Relaxed surfaces of ScHf3C4 (Pm-3m)

Miller indices refer to the conventional cell with roughly a = 4.7 Å. A slab's termination, or an adsorbate's site, needn't be the most stable one. Unless it was free, the lattice is the bulk crystal's, which may come from another functional.

A (310) slab (28 C, 21 Hf and 7 Sc atoms), relaxed in r2SCAN with the first 24 atoms held:
56
Lattice="4.6408 0 0 0 14.6756 0 0 0 24.5392" pbc="T T F"
C 0 6.604 10.435
Hf 2.32 6.604 10.435
C 0 13.942 10.435
Hf 2.32 13.942 10.435
Hf 0 4.403 11.169
C 2.32 4.403 11.169
Sc 0 11.74 11.169
C 2.32 11.74 11.169
C 0 2.201 11.903
Hf 2.32 2.201 11.903
C 0 9.539 11.903
Hf 2.32 9.539 11.903
Hf 0 0 12.636
C 2.32 0 12.636
Sc 0 7.338 12.636
C 2.32 7.338 12.636
C 0 5.136 13.37
Hf 2.32 5.136 13.37
C 0 12.474 13.37
Hf 2.32 12.474 13.37
Sc 0 2.935 14.104
C 2.32 2.935 14.104
Hf 0 10.273 14.104
C 2.32 10.273 14.104
C 0 0.448 7.452
Hf 2.32 0.543 7.557
C 0 7.929 7.554
Hf 2.32 7.874 7.567
C 2.32 5.875 8.239
Sc 0 5.821 8.255
Hf 0 13.165 8.327
C 2.32 13.192 8.276
C 0 11.026 8.925
C 0 3.735 9.019
Hf 2.32 3.734 9.04
Hf 2.32 11.074 9.077
C 2.32 1.478 9.499
Sc 0 1.495 9.601
Hf 0 8.812 9.62
C 2.32 8.802 9.567
Hf 2.32 0.728 14.936
Hf 2.32 8.053 14.922
C 0 0.729 15.024
C 0 8.026 14.99
Hf 0 5.812 15.46
C 2.32 5.818 15.521
C 2.32 13.143 15.53
Sc 0 13.165 15.541
Hf 2.32 3.712 16.205
Hf 2.32 11.05 16.225
C 0 11.024 16.276
C 0 3.718 16.366
Hf 0 1.679 16.973
C 2.32 1.677 16.971
Sc 0 8.971 17.034
C 2.32 9.035 16.964

A (110) slab (16 C, 12 Hf and 4 Sc atoms), relaxed in r2SCAN:
32
Lattice="4.6408 0 0 0 6.5631 0 0 0 28.1263" pbc="T T F"
C 0 1.549 7.617
Hf 2.32 1.629 7.67
Sc 0 3.227 9.137
C 2.32 3.177 9.135
Hf 0 0.109 9.239
C 2.32 0.083 9.16
C 0 4.921 10.67
Hf 2.32 4.923 10.662
C 0 1.642 10.808
Hf 2.32 1.659 10.847
Sc 0 0.006 12.429
Hf 0 3.292 12.422
C 2.32 3.297 12.416
C 2.32 6.561 12.429
Hf 2.32 4.935 14.029
C 0 1.651 14.073
Hf 2.32 1.653 14.097
C 0 4.932 14.053
Hf 0 0.01 15.705
C 2.32 0.015 15.711
Sc 0 3.288 15.697
C 2.32 3.28 15.697
C 0 4.923 17.318
Hf 2.32 4.941 17.279
C 0 1.639 17.456
Hf 2.32 1.641 17.465
Hf 0 3.39 18.888
C 2.32 3.365 18.966
Sc 0 6.508 18.989
C 2.32 6.459 18.991
C 0 4.831 20.509
Hf 2.32 4.911 20.457

A (210) slab (20 C, 15 Hf and 5 Sc atoms), relaxed in r2SCAN with the first 16 atoms held:
40
Lattice="4.6408 0 0 0 10.3772 0 0 0 24.3395" pbc="T T F"
C 0 0 10.613
Hf 2.32 0 10.613
Hf 0 5.189 10.613
C 2.32 5.189 10.613
C 0 3.113 11.651
Hf 2.32 3.113 11.651
Sc 0 8.302 11.651
C 2.32 8.302 11.651
Hf 0 1.038 12.689
C 2.32 1.038 12.689
C 0 6.226 12.689
Hf 2.32 6.226 12.689
Sc 0 4.151 13.726
C 2.32 4.151 13.726
C 0 9.34 13.726
Hf 2.32 9.34 13.726
C 0 0.817 7.491
Sc 0 6.1 7.513
Hf 2.32 0.906 7.577
C 2.32 6.073 7.596
C 0 4.221 8.595
Hf 2.32 4.195 8.618
Hf 0 9.386 8.644
C 2.32 9.422 8.58
C 2.32 2.073 9.416
C 0 7.294 9.44
Sc 0 2.103 9.488
Hf 2.32 7.297 9.472
Hf 0 7.24 14.842
Hf 2.32 2.041 14.869
C 0 2.065 14.929
C 2.32 7.256 14.866
Hf 2.32 5.131 15.69
C 0 5.142 15.824
Sc 0 10.333 15.771
C 2.32 10.266 15.767
C 2.32 3.243 16.746
Hf 0 3.253 16.746
Hf 2.32 8.428 16.745
C 0 8.35 16.776
